Relaxed structures: P63/mmc Co(0001) on R-3m SnSb2Te4(0001)

3 cells of Co(0001) on 1 of SnSb2Te4(0001), with [01-10] along [1-210]; the film is strained by +1.4% and +1.4% in the plane and −1.6% along its normal. The learned potential PET-MAD placed the film on the substrate, for up to three pairs of terminations. DFT then relaxed up to 6 Å on each side of the interface, with the rest of the substrate held and the rest of the film rigid, and the same atoms of each slab alone.

The interface (18 Co, 4 Sb, 2 Sn and 8 Te atoms), relaxed in r2SCAN+rVV10:
32
Lattice="4.3329 0 0 -2.1665 3.7524 0 0 0 50.4" pbc="T T F"
Te 2.168 1.255 6.633
Sb 0.004 0.007 8.298
Te -0.002 2.504 10.282
Sn 2.167 1.251 12.155
Te 0 0 14.035
Sb 0 2.502 16.011
Te 2.167 1.251 17.668
Te 0 0 20.745
Sb 0 2.502 22.402
Te 2.167 1.251 24.377
Sn 0 0 26.258
Te 0.009 2.503 28.113
Sb 2.139 1.272 30.012
Te 0.018 0.004 31.79
Co 3.587 1.246 33.986
Co 1.414 2.465 33.987
Co -0.72 3.723 33.987
Co 2.148 1.228 35.899
Co -0.018 2.48 35.9
Co 2.15 3.731 35.887
Co 3.597 1.234 37.94
Co 1.43 2.488 37.94
Co -0.737 3.736 37.94
Co 2.153 1.238 39.887
Co -0.013 2.489 39.887
Co 2.153 3.74 39.887
Co 3.597 1.238 41.857
Co 1.431 2.489 41.857
Co -0.735 3.74 41.857
Co 2.153 1.238 43.826
Co -0.013 2.489 43.826
Co 2.153 3.74 43.826

The slab of R-3m SnSb2Te4(0001) alone (4 Sb, 2 Sn and 8 Te atoms), relaxed in r2SCAN+rVV10:
14
Lattice="4.3329 0 0 -2.1665 3.7524 0 0 0 38.4" pbc="T T F"
Te 2.168 1.255 6.63
Sb 0.004 0.007 8.295
Te -0.002 2.504 10.279
Sn 2.167 1.251 12.152
Te 0 0 14.033
Sb 0 2.502 16.008
Te 2.167 1.251 17.665
Te 0 0 20.742
Sb 0 2.502 22.399
Te 2.167 1.251 24.374
Sn 0 0 26.255
Te 0.019 2.491 28.147
Sb 2.139 1.266 30.114
Te -2.147 3.741 31.776

The strained slab of P63/mmc Co(0001) alone (18 Co atoms), relaxed in r2SCAN+rVV10:
18
Lattice="4.3329 0 0 -2.1665 3.7524 0 0 0 23.04" pbc="T T F"
Co 3.595 1.24 6.606
Co 1.429 2.49 6.606
Co -0.737 3.741 6.606
Co 2.15 1.238 8.508
Co -0.016 2.489 8.508
Co 2.15 3.739 8.508
Co 3.596 1.24 10.556
Co 1.43 2.491 10.556
Co -0.737 3.742 10.556
Co 2.15 1.238 12.505
Co -0.016 2.489 12.505
Co 2.15 3.74 12.505
Co 3.595 1.238 14.475
Co 1.428 2.489 14.475
Co -0.738 3.74 14.475
Co 2.15 1.238 16.444
Co -0.016 2.489 16.444
Co 2.15 3.74 16.444
